Relaxed structures: P21212 Pd7Se4(100) on Fm-3m Au(111)

2 cells of Pd7Se4(100) on 15 of Au(111), with [001] along [3-41]; the film is strained by +2.7% and −2.3% in the plane and +0.2% along its normal. The learned potential PET-MAD placed the film on the substrate, for up to three pairs of terminations. DFT then relaxed up to 6 Å on each side of the interface, with the rest of the substrate held and the rest of the film rigid, and the same atoms of each slab alone.

The interface (75 Au, 56 Pd and 32 Se atoms), relaxed in r2SCAN+rVV10:
163
Lattice="-2.9074 10.0714 0 -10.1757 -2.5178 0 0 0 38.4" pbc="T T F"
Au -10.174 -0.842 6.943
Au -7.267 -0.842 6.943
Au -4.359 -0.842 6.943
Au -8.721 1.676 6.943
Au -5.813 1.676 6.943
Au -2.906 1.676 6.943
Au -10.174 4.194 6.943
Au -7.267 4.194 6.943
Au -4.359 4.194 6.943
Au -1.452 4.194 6.943
Au -11.628 6.712 6.943
Au -8.721 6.711 6.943
Au -5.813 6.711 6.943
Au -2.906 6.711 6.943
Au -4.359 9.229 6.943
Au -8.722 -0.004 9.371
Au -5.814 -0.004 9.371
Au -2.907 -0.004 9.371
Au -10.176 2.514 9.371
Au -7.268 2.514 9.371
Au -4.361 2.514 9.371
Au -1.454 2.514 9.371
Au -11.629 5.032 9.371
Au -8.722 5.032 9.371
Au -5.814 5.032 9.371
Au -2.907 5.032 9.371
Au -10.176 7.55 9.371
Au -7.268 7.55 9.371
Au -4.361 7.55 9.371
Au -2.907 10.067 9.371
Au -8.722 -1.679 11.742
Au -10.176 0.839 11.742
Au -7.268 0.839 11.742
Au -4.361 0.839 11.742
Au -1.454 0.839 11.742
Au -11.629 3.357 11.742
Au -8.722 3.357 11.742
Au -5.815 3.357 11.742
Au -2.907 3.357 11.742
Au -10.176 5.875 11.742
Au -7.268 5.875 11.742
Au -4.361 5.875 11.742
Au -8.722 8.393 11.742
Au -5.815 8.393 11.742
Au -2.907 8.393 11.742
Au -7.306 -0.864 14.078
Au -10.194 -0.838 14.105
Au -4.355 -0.824 14.07
Au -8.736 1.655 14.128
Au -5.828 1.694 14.064
Au -2.88 1.671 14.12
Au -10.108 4.145 14.094
Au -7.245 4.21 14.112
Au -4.311 4.216 14.06
Au -1.408 4.208 14.126
Au -11.614 6.719 14.091
Au -8.732 6.679 14.095
Au -2.863 6.733 14.094
Au -5.763 6.751 14.067
Au -4.353 9.241 14.098
Au -5.902 0.004 16.347
Au -7.298 7.538 16.342
Au -0.053 0.009 16.447
Au -4.371 2.562 16.353
Au -11.413 5.022 16.365
Au -5.719 5.152 16.371
Au -8.748 -0.014 16.5
Au -2.936 -0.03 16.517
Au -7.343 2.45 16.456
Au -1.505 2.544 16.518
Au -2.833 5.134 16.451
Au -10.106 7.502 16.534
Au -4.202 7.613 16.515
Au -8.588 4.993 16.598
Au -10.142 2.532 16.764
Pd -5.935 3.523 18.487
Pd -8.789 -1.8 18.59
Pd -4.71 -0.919 18.618
Pd -3.098 3.63 18.724
Pd -2.399 8.143 18.659
Pd -10.284 0.637 18.754
Se -6.086 6.997 18.77
Pd -10.071 4.359 18.898
Se -4.536 1.581 19.023
Pd -4.901 9.118 19.034
Se -2.74 5.93 19.648
Se -0.916 1.071 19.83
Se -6.77 -1.309 19.852
Pd -6.817 1.2 19.932
Se -7.787 4.047 19.901
Pd -8.232 6.563 19.949
Pd -5.275 5.386 20.416
Pd -11.002 2.383 20.719
Pd -3.684 0.358 20.849
Pd -12.365 7.214 20.947
Se -9.071 0.879 21.021
Se -10.464 5.712 21.01
Pd -2.336 2.65 21.133
Pd -3.859 7.59 21.155
Pd -8.067 2.822 22.061
Se -4.273 3.89 22.108
Pd -9.591 7.789 22.097
Se -5.628 8.832 22.304
Pd -5.376 1.784 22.489
Pd -6.769 6.761 22.504
Pd -9.037 -0.884 22.791
Pd -10.444 4.082 22.788
Se -6.224 -0.268 23.385
Se -1.336 1.915 23.37
Pd -2.103 4.407 23.395
Se -7.667 4.768 23.42
Se -2.759 6.9 23.363
Pd -3.511 9.433 23.448
Pd -3.323 0.422 23.96
Pd -4.776 5.458 23.96
Pd -7.996 1.129 24.272
Pd -9.45 6.165 24.272
Se -10.003 2.486 24.557
Se -11.457 7.522 24.557
Pd -6.268 3.266 24.707
Pd -7.721 8.302 24.707
Pd -10.941 0.476 25.567
Se -4.431 1.892 25.606
Pd -12.395 5.511 25.567
Se -5.885 6.927 25.606
Pd -3.403 3.998 26.014
Pd -4.857 9.034 26.014
Pd -8.496 -0.804 26.247
Pd -9.95 4.231 26.247
Se -0.9 0.942 26.836
Se -2.354 5.977 26.836
Se -5.994 -1.1 26.86
Pd -6.684 1.401 26.869
Se -7.448 3.935 26.86
Pd -8.138 6.437 26.869
Pd -3.974 0.313 27.43
Pd -5.428 5.349 27.43
Pd -10.786 2.077 27.764
Pd -12.239 7.113 27.764
Pd -2.321 2.387 28.115
Pd -3.774 7.423 28.115
Se -8.794 0.786 28.154
Se -10.248 5.821 28.154
Se -4.258 3.721 28.888
Se -5.712 8.757 28.888
Pd -7.957 2.97 29.09
Pd -9.41 8.006 29.09
Pd -5.501 1.774 29.435
Pd -6.955 6.81 29.435
Pd -8.969 -1.107 29.77
Pd -10.423 3.928 29.77
Pd -2.034 4.202 30.233
Pd -3.487 9.238 30.233
Se -1.35 1.745 30.336
Se -2.804 6.781 30.336
Pd -3.41 0.429 30.45
Pd -4.864 5.465 30.45
Se -5.89 -0.275 30.679
Se -7.344 4.761 30.679
Pd -7.99 1.065 30.947
Pd -9.443 6.101 30.947
Se -10.077 2.206 31.417
Se -11.531 7.242 31.417

The strained slab of P21212 Pd7Se4(100) alone (56 Pd and 32 Se atoms), relaxed in r2SCAN+rVV10:
88
Lattice="-2.9074 10.0714 0 -10.1757 -2.5178 0 0 0 26.88" pbc="T T F"
Se -4.217 1.399 6.883
Se -6.004 6.837 6.99
Pd -7.411 8.891 7.039
Pd -9.111 -1.87 7.186
Pd -3.244 3.585 7.511
Pd -12.327 5.511 7.467
Se -6.778 -1.664 7.601
Pd -10.691 0.457 7.598
Pd -4.769 8.82 7.582
Pd -9.968 4.259 8.001
Se -7.552 4.003 8.344
Se -2.685 5.852 8.326
Pd -8.157 6.507 8.385
Se -1.088 0.842 8.521
Pd -5.687 2.469 8.474
Pd -5.355 5.352 8.834
Pd -3.765 0.393 9.074
Pd -6.587 0.082 9.261
Se -9.027 0.765 9.49
Pd -10.976 2.291 9.513
Pd -12.404 7.159 9.606
Se -10.39 5.856 9.728
Pd -2.425 2.592 9.842
Pd -3.955 7.493 9.811
Pd -8.005 2.757 10.487
Se -4.286 3.972 10.701
Pd -9.392 7.827 10.675
Se -5.745 8.938 10.769
Pd -6.759 6.79 11.058
Pd -5.292 1.844 11.154
Pd -8.972 -0.889 11.32
Pd -10.393 4.132 11.394
Se -7.704 4.755 11.93
Se -6.219 -0.218 11.976
Se -1.303 1.913 11.981
Pd -2.115 4.44 12.024
Se -2.768 6.935 11.965
Pd -3.583 9.435 12.028
Pd -3.328 0.464 12.545
Pd -4.782 5.5 12.545
Pd -8.002 1.171 12.857
Pd -9.456 6.206 12.857
Se -10.009 2.528 13.142
Se -11.462 7.563 13.142
Pd -6.273 3.307 13.292
Pd -7.727 8.343 13.292
Pd -10.947 0.517 14.151
Se -4.436 1.933 14.19
Pd -12.401 5.553 14.151
Se -5.89 6.969 14.19
Pd -3.409 4.039 14.598
Pd -4.862 9.075 14.598
Pd -8.502 -0.763 14.831
Pd -9.956 4.273 14.831
Se -6 -1.059 15.444
Se -0.906 0.983 15.42
Se -7.453 3.977 15.444
Se -2.359 6.019 15.42
Pd -6.69 1.443 15.454
Pd -8.143 6.479 15.454
Pd -3.98 0.355 16.015
Pd -5.434 5.39 16.015
Pd -10.791 2.118 16.349
Pd -12.245 7.154 16.349
Se -8.8 0.827 16.739
Pd -2.326 2.428 16.699
Se -10.254 5.863 16.739
Pd -3.78 7.464 16.699
Se -4.263 3.763 17.473
Se -5.717 8.798 17.473
Pd -7.962 3.011 17.674
Pd -9.416 8.047 17.674
Pd -5.506 1.816 18.02
Pd -6.96 6.851 18.02
Pd -8.975 -1.066 18.355
Pd -10.428 3.97 18.355
Pd -2.039 4.244 18.817
Pd -3.493 9.28 18.817
Se -1.356 1.786 18.92
Se -2.809 6.822 18.92
Pd -3.416 0.47 19.035
Pd -4.869 5.506 19.035
Se -5.896 -0.234 19.264
Se -7.35 4.802 19.264
Pd -7.995 1.106 19.531
Pd -9.449 6.142 19.531
Se -10.083 2.247 20.002
Se -11.536 7.283 20.002

The interface (75 Au, 56 Pd and 32 Se atoms), relaxed in r2SCAN+rVV10:
163
Lattice="-2.9074 10.0714 0 -10.1757 -2.5178 0 0 0 38.4" pbc="T T F"
Au -10.174 -0.842 6.996
Au -7.267 -0.842 6.996
Au -4.359 -0.842 6.996
Au -8.721 1.676 6.996
Au -5.813 1.676 6.996
Au -2.906 1.676 6.996
Au -10.174 4.194 6.996
Au -7.267 4.194 6.996
Au -4.359 4.194 6.996
Au -1.452 4.194 6.996
Au -11.628 6.712 6.996
Au -8.721 6.711 6.996
Au -5.813 6.711 6.996
Au -2.906 6.711 6.996
Au -4.359 9.229 6.996
Au -8.722 -0.004 9.424
Au -5.814 -0.004 9.424
Au -2.907 -0.004 9.424
Au -10.176 2.514 9.424
Au -7.268 2.514 9.424
Au -4.361 2.514 9.424
Au -1.454 2.514 9.424
Au -11.629 5.032 9.424
Au -8.722 5.032 9.424
Au -5.814 5.032 9.424
Au -2.907 5.032 9.424
Au -10.176 7.55 9.424
Au -7.268 7.55 9.424
Au -4.361 7.55 9.424
Au -2.907 10.067 9.424
Au -8.722 -1.679 11.795
Au -10.176 0.839 11.795
Au -7.268 0.839 11.795
Au -4.361 0.839 11.795
Au -1.454 0.839 11.795
Au -11.629 3.357 11.795
Au -8.722 3.357 11.795
Au -5.815 3.357 11.795
Au -2.907 3.357 11.795
Au -10.176 5.875 11.795
Au -7.268 5.875 11.795
Au -4.361 5.875 11.795
Au -8.722 8.393 11.795
Au -5.815 8.393 11.795
Au -2.907 8.393 11.795
Au -4.288 -0.803 14.084
Au -2.853 1.734 14.128
Au -10.252 4.124 14.108
Au -7.315 4.144 14.105
Au -5.801 6.675 14.136
Au -8.737 6.781 14.055
Au -10.159 -0.888 14.187
Au -7.253 -0.852 14.157
Au -8.708 1.668 14.179
Au -5.794 1.686 14.156
Au -1.397 4.146 14.21
Au -4.348 4.206 14.199
Au -11.609 6.705 14.224
Au -2.922 6.674 14.19
Au -4.278 9.196 14.162
Au -8.93 5.208 16.245
Au -5.631 -0.057 16.447
Au -2.759 0.071 16.372
Au -6.133 4.918 16.45
Au -7.27 7.539 16.393
Au -8.643 -0.044 16.457
Au -4.234 2.536 16.502
Au -2.647 4.895 16.559
Au -11.74 4.957 16.556
Au -4.44 7.596 16.564
Au -7.158 2.298 16.667
Au -1.236 2.493 16.737
Au -9.991 2.608 16.74
Au -10.246 7.576 16.749
Au -13.023 7.515 16.792
Se -4.338 5.667 18.421
Pd -8.222 4.098 18.475
Pd -7.021 -0.563 18.65
Pd -5.448 3.488 18.77
Se -2.931 0.436 18.863
Pd -9.499 0.928 18.885
Pd -10.551 5.798 18.878
Pd -7.012 8.404 18.928
Pd -0.685 1.015 19.602
Pd -2.189 6.068 19.628
Se -8.002 6.303 19.559
Se -2.811 8.616 19.578
Se -1.648 3.581 19.709
Se -6.344 1.471 19.767
Pd -4.975 7.117 20.258
Pd -3.698 2.15 20.357
Se -8.678 -0.819 20.659
Pd -8.228 2.658 20.68
Pd -9.668 7.685 20.664
Se -10.168 4.119 20.767
Pd -6.503 4.889 20.899
Pd -5.026 -0.19 21.027
Pd -11.119 2.105 21.823
Pd -12.479 7.198 21.756
Se -6.068 8.524 21.921
Se -4.677 3.628 22
Pd -2.121 0.601 22.23
Pd -3.568 5.723 22.274
Pd -8.688 0.771 22.53
Pd -10.129 5.797 22.541
Se -7.614 5.522 23.125
Se -2.642 7.739 23.138
Se -6.157 0.489 23.159
Se -1.241 2.621 23.156
Pd -6.836 3.022 23.181
Pd -8.269 8.026 23.184
Pd -4.133 1.942 23.722
Pd -5.587 6.977 23.722
Pd -9.636 -1.285 24.031
Pd -11.089 3.751 24.031
Se -9.09 2.387 24.311
Se -10.543 7.423 24.311
Pd -2.642 4.13 24.463
Pd -4.095 9.166 24.463
Pd -6.703 -0.634 25.319
Pd -8.157 4.402 25.319
Se -3.032 0.465 25.364
Se -4.486 5.5 25.364
Pd -5.521 3.395 25.768
Pd -6.974 8.431 25.768
Pd -9.137 0.643 26.007
Pd -10.591 5.678 26.007
Pd -0.786 0.972 26.62
Se -6.53 1.403 26.611
Se -1.452 3.479 26.625
Pd -2.24 6.008 26.62
Se -7.984 6.438 26.611
Se -2.906 8.515 26.625
Pd -3.502 2.074 27.154
Pd -4.955 7.11 27.154
Pd -8.286 2.77 27.551
Pd -9.74 7.806 27.551
Se -8.811 -0.938 27.878
Pd -5.107 -0.06 27.89
Se -10.265 4.098 27.878
Pd -6.561 4.976 27.89
Se -4.658 3.605 28.699
Se -6.111 8.641 28.699
Pd -11.07 1.968 28.825
Pd -12.523 7.003 28.825
Pd -2.089 0.635 29.095
Pd -3.543 5.671 29.095
Pd -8.651 0.821 29.618
Pd -10.104 5.856 29.618
Pd -6.864 3.117 30.024
Pd -8.317 8.152 30.024
Se -6.107 0.504 30.096
Se -7.561 5.539 30.096
Pd -4.126 1.922 30.343
Se -1.21 2.494 30.344
Pd -5.58 6.957 30.343
Se -2.663 7.53 30.344
Pd -9.414 -1.41 30.928
Pd -10.868 3.626 30.928
Pd -2.661 4.2 31.139
Pd -4.115 9.236 31.139
Se -8.821 2.467 31.377
Se -10.275 7.502 31.377

The strained slab of P21212 Pd7Se4(100) alone (56 Pd and 32 Se atoms), relaxed in r2SCAN+rVV10:
88
Lattice="-2.9074 10.0714 0 -10.1757 -2.5178 0 0 0 25.92" pbc="T T F"
Se -2.783 0.441 6.448
Se -4.236 5.477 6.447
Pd -6.615 -0.817 6.538
Pd -8.067 4.218 6.537
Pd -5.391 3.432 6.926
Pd -6.846 8.467 6.926
Pd -9.112 0.517 7.209
Pd -10.565 5.553 7.21
Se -6.469 1.331 7.526
Se -7.924 6.366 7.525
Se -1.386 3.419 7.673
Se -2.84 8.455 7.673
Pd -0.782 0.795 7.816
Pd -2.235 5.831 7.815
Pd -3.485 1.966 8.181
Pd -4.939 7.002 8.181
Pd -8.172 2.632 8.653
Pd -9.625 7.668 8.654
Se -8.702 -1.08 8.946
Pd -5.023 -0.156 8.945
Se -10.156 3.956 8.946
Pd -6.477 4.879 8.944
Pd -11.138 1.934 9.906
Se -4.635 3.415 9.862
Pd -12.591 6.97 9.906
Se -6.089 8.451 9.862
Pd -2.175 0.502 10.289
Pd -3.628 5.537 10.289
Pd -8.667 0.738 10.558
Pd -10.12 5.773 10.559
Se -6.131 0.442 11.137
Se -7.585 5.478 11.137
Se -1.291 2.498 11.242
Pd -6.798 2.975 11.165
Se -2.745 7.533 11.242
Pd -8.252 8.01 11.166
Pd -4.129 1.895 11.745
Pd -5.582 6.93 11.745
Pd -9.631 -1.332 12.055
Pd -11.085 3.704 12.055
Se -9.085 2.34 12.335
Se -10.539 7.376 12.335
Pd -2.637 4.083 12.487
Pd -4.091 9.119 12.487
Pd -6.699 -0.681 13.343
Pd -8.152 4.355 13.343
Se -3.028 0.418 13.387
Se -4.481 5.453 13.387
Pd -5.516 3.348 13.792
Pd -6.97 8.383 13.792
Pd -9.133 0.596 14.031
Pd -10.587 5.631 14.031
Pd -0.781 0.925 14.643
Se -6.526 1.355 14.635
Se -1.448 3.432 14.648
Pd -2.235 5.96 14.643
Se -7.979 6.391 14.635
Se -2.902 8.467 14.648
Pd -3.497 2.027 15.177
Pd -4.951 7.063 15.177
Pd -8.281 2.723 15.574
Pd -9.735 7.759 15.574
Se -8.807 -0.985 15.902
Pd -5.103 -0.107 15.914
Se -10.26 4.05 15.902
Pd -6.556 4.929 15.914
Se -4.653 3.558 16.723
Se -6.107 8.594 16.723
Pd -11.065 1.92 16.848
Pd -12.519 6.956 16.848
Pd -2.085 0.588 17.119
Pd -3.538 5.624 17.119
Pd -8.646 0.774 17.642
Pd -10.1 5.809 17.642
Pd -6.859 3.07 18.047
Pd -8.313 8.105 18.047
Se -6.103 0.456 18.12
Se -7.557 5.492 18.12
Pd -4.122 1.875 18.367
Se -1.205 2.447 18.368
Pd -5.576 6.91 18.367
Se -2.659 7.483 18.368
Pd -9.41 -1.457 18.952
Pd -10.863 3.579 18.952
Pd -2.657 4.153 19.163
Pd -4.11 9.189 19.163
Se -8.817 2.419 19.4
Se -10.271 7.455 19.4

The interface (75 Au, 56 Pd and 32 Se atoms), relaxed in r2SCAN+rVV10:
163
Lattice="-2.9074 10.0714 0 -10.1757 -2.5178 0 0 0 38.4" pbc="T T F"
Au -10.174 -0.842 6.814
Au -7.267 -0.842 6.814
Au -4.359 -0.842 6.814
Au -8.721 1.676 6.814
Au -5.813 1.676 6.814
Au -2.906 1.676 6.814
Au -10.174 4.194 6.814
Au -7.267 4.194 6.814
Au -4.359 4.194 6.814
Au -1.452 4.194 6.814
Au -11.628 6.712 6.814
Au -8.721 6.711 6.814
Au -5.813 6.711 6.814
Au -2.906 6.711 6.814
Au -4.359 9.229 6.814
Au -8.722 -0.004 9.242
Au -5.814 -0.004 9.242
Au -2.907 -0.004 9.242
Au -10.176 2.514 9.242
Au -7.268 2.514 9.242
Au -4.361 2.514 9.242
Au -1.454 2.514 9.242
Au -11.629 5.032 9.242
Au -8.722 5.032 9.242
Au -5.814 5.032 9.242
Au -2.907 5.032 9.242
Au -10.176 7.55 9.242
Au -7.268 7.55 9.242
Au -4.361 7.55 9.242
Au -2.907 10.067 9.242
Au -8.722 -1.679 11.613
Au -10.176 0.839 11.613
Au -7.268 0.839 11.613
Au -4.361 0.839 11.613
Au -1.454 0.839 11.613
Au -11.629 3.357 11.613
Au -8.722 3.357 11.613
Au -5.815 3.357 11.613
Au -2.907 3.357 11.613
Au -10.176 5.875 11.613
Au -7.268 5.875 11.613
Au -4.361 5.875 11.613
Au -8.722 8.393 11.613
Au -5.815 8.393 11.613
Au -2.907 8.393 11.613
Au -4.415 4.16 13.931
Au -11.555 6.716 13.922
Au -2.918 6.72 13.923
Au -4.371 9.239 13.935
Au -7.218 -0.871 13.997
Au -10.14 -0.789 13.969
Au -4.328 -0.788 13.959
Au -8.666 1.67 13.973
Au -5.784 1.673 13.991
Au -2.865 1.698 14.031
Au -10.134 4.184 13.961
Au -7.273 4.209 13.991
Au -1.431 4.203 13.969
Au -8.704 6.706 13.997
Au -5.817 6.694 13.966
Au -13.003 7.512 16.13
Au -3.1 5.032 16.175
Au -11.61 5.111 16.212
Au -10.032 2.501 16.302
Au -4.395 7.545 16.294
Au -7.268 7.7 16.262
Au -8.549 0.038 16.362
Au -5.746 0.039 16.407
Au -2.852 0.037 16.445
Au -4.341 2.516 16.439
Au -7.192 2.625 16.374
Au -1.39 2.65 16.386
Au -8.706 5.042 16.449
Au -5.886 5.068 16.488
Au -10.08 7.596 16.513
Se -11.499 3.699 18.322
Se -10.203 -1.18 18.378
Pd -4.049 9.224 18.532
Pd -2.44 4.061 18.59
Pd -7.586 6.497 18.607
Pd -6.202 1.575 18.671
Se -5.077 7.033 18.947
Se -3.668 2.038 19.049
Se -10.098 6.86 19.145
Pd -7.892 -0.697 19.174
Se -8.647 1.832 19.258
Pd -9.323 4.322 19.271
Pd -12.206 5.407 19.885
Pd -6.607 8.627 19.988
Pd -10.724 0.426 20.088
Pd -5.185 3.622 20.076
Se -5.669 -0.106 20.405
Pd -3.58 5.767 20.444
Pd -2.117 0.738 20.51
Se -7.148 4.947 20.476
Pd -8.132 2.93 21.427
Pd -9.591 8 21.364
Se -3.163 9.434 21.437
Se -1.75 4.481 21.517
Pd -9.319 -1.078 21.848
Pd -10.802 4.039 21.851
Pd -5.703 1.696 22.058
Pd -7.172 6.766 22.065
Se -3.2 1.401 22.684
Pd -3.883 3.924 22.717
Se -9.905 6.05 22.738
Se -4.654 6.44 22.667
Pd -5.32 8.945 22.692
Se -8.482 0.961 22.762
Pd -1.171 2.861 23.276
Pd -2.623 7.903 23.282
Pd -6.659 -0.368 23.587
Pd -8.112 4.668 23.587
Se -6.113 3.305 23.867
Se -7.566 8.34 23.867
Pd -9.84 2.53 24.019
Pd -11.294 7.566 24.019
Se -10.231 -1.136 24.919
Pd -3.726 0.283 24.875
Se -11.684 3.9 24.919
Pd -5.18 5.319 24.875
Pd -2.544 4.312 25.323
Pd -3.997 9.348 25.323
Pd -6.16 1.56 25.563
Pd -7.614 6.596 25.563
Pd -8.025 -0.629 26.203
Se -8.699 1.87 26.193
Se -3.413 2.269 26.219
Pd -9.479 4.407 26.203
Se -10.153 6.906 26.193
Se -4.867 7.305 26.219
Pd -10.742 0.489 26.751
Pd -12.196 5.525 26.751
Pd -5.24 3.632 27.109
Pd -6.694 8.668 27.109
Se -5.795 -0.061 27.384
Se -7.249 4.975 27.384
Pd -2 0.731 27.497
Pd -3.454 5.767 27.497
Pd -8.096 2.877 28.342
Pd -9.549 7.913 28.342
Se -1.568 4.496 28.476
Se -3.021 9.531 28.476
Pd -9.255 -0.868 28.693
Pd -10.709 4.168 28.693
Pd -5.751 1.635 29.186
Pd -7.205 6.67 29.186
Se -3.243 1.282 29.587
Se -4.697 6.317 29.587
Pd -3.872 3.934 29.7
Pd -5.326 8.97 29.7
Se -8.119 0.82 29.944
Pd -1.275 2.588 29.945
Se -9.572 5.856 29.944
Pd -2.729 7.624 29.945
Pd -9.933 2.275 30.416
Pd -11.387 7.311 30.416
Pd -6.478 -0.86 30.653
Pd -7.932 4.175 30.653
Se -5.733 3.16 31.242
Se -7.186 8.196 31.242
Pd -4.501 0.695 31.542
Pd -5.954 5.731 31.542

The strained slab of P21212 Pd7Se4(100) alone (56 Pd and 32 Se atoms), relaxed in r2SCAN+rVV10:
88
Lattice="-2.9074 10.0714 0 -10.1757 -2.5178 0 0 0 26.88" pbc="T T F"
Se -10.052 -1.27 6.722
Se -11.505 3.766 6.722
Pd -2.494 4.238 7.215
Pd -3.949 9.273 7.216
Pd -6.23 1.545 7.485
Se -3.633 2.077 7.535
Pd -7.683 6.58 7.485
Se -5.087 7.111 7.534
Se -8.67 1.804 7.847
Se -10.123 6.84 7.848
Pd -7.99 -0.808 7.964
Pd -9.443 4.228 7.964
Pd -10.716 0.331 8.393
Pd -12.17 5.366 8.393
Pd -5.125 3.63 8.674
Pd -6.577 8.666 8.673
Se -5.689 -0.166 9.074
Pd -2.142 0.784 9.056
Se -7.143 4.87 9.075
Pd -3.595 5.818 9.055
Pd -8.189 2.883 10.048
Se -1.716 4.384 9.992
Pd -9.642 7.918 10.048
Se -3.169 9.42 9.992
Pd -9.402 -1.061 10.44
Pd -10.856 3.974 10.44
Pd -5.718 1.691 10.652
Pd -7.172 6.727 10.652
Se -3.203 1.405 11.254
Pd -3.861 3.922 11.275
Se -4.656 6.441 11.254
Pd -5.315 8.957 11.275
Se -8.505 0.93 11.38
Se -9.959 5.966 11.38
Pd -1.195 2.866 11.874
Pd -2.649 7.901 11.874
Pd -6.67 -0.383 12.179
Pd -8.124 4.653 12.179
Se -6.124 3.289 12.46
Se -7.578 8.325 12.46
Pd -9.852 2.515 12.612
Pd -11.306 7.55 12.612
Se -10.242 -1.151 13.512
Pd -3.737 0.268 13.467
Se -11.696 3.884 13.512
Pd -5.191 5.304 13.467
Pd -2.555 4.297 13.916
Pd -4.009 9.332 13.916
Pd -6.172 1.545 14.155
Pd -7.625 6.58 14.155
Pd -8.037 -0.644 14.796
Se -8.71 1.855 14.785
Se -3.424 2.254 14.812
Pd -9.491 4.392 14.796
Se -10.164 6.891 14.785
Se -4.878 7.289 14.812
Pd -10.754 0.474 15.344
Pd -12.207 5.51 15.344
Pd -5.252 3.617 15.702
Pd -6.705 8.652 15.702
Se -5.807 -0.076 15.977
Se -7.26 4.959 15.977
Pd -2.011 0.716 16.089
Pd -3.465 5.752 16.089
Pd -8.107 2.862 16.934
Pd -9.561 7.897 16.934
Se -1.579 4.48 17.069
Se -3.033 9.516 17.069
Pd -9.267 -0.883 17.285
Pd -10.72 4.153 17.285
Pd -5.762 1.62 17.778
Pd -7.216 6.655 17.778
Se -3.254 1.266 18.18
Se -4.708 6.302 18.18
Pd -3.884 3.919 18.293
Pd -5.337 8.955 18.293
Se -8.13 0.805 18.536
Pd -1.287 2.573 18.537
Se -9.584 5.841 18.536
Pd -2.741 7.608 18.537
Pd -9.945 2.26 19.008
Pd -11.399 7.296 19.008
Pd -6.489 -0.876 19.245
Pd -7.943 4.16 19.245
Se -5.744 3.145 19.834
Se -7.198 8.181 19.834
Pd -4.512 0.68 20.135
Pd -5.966 5.715 20.135
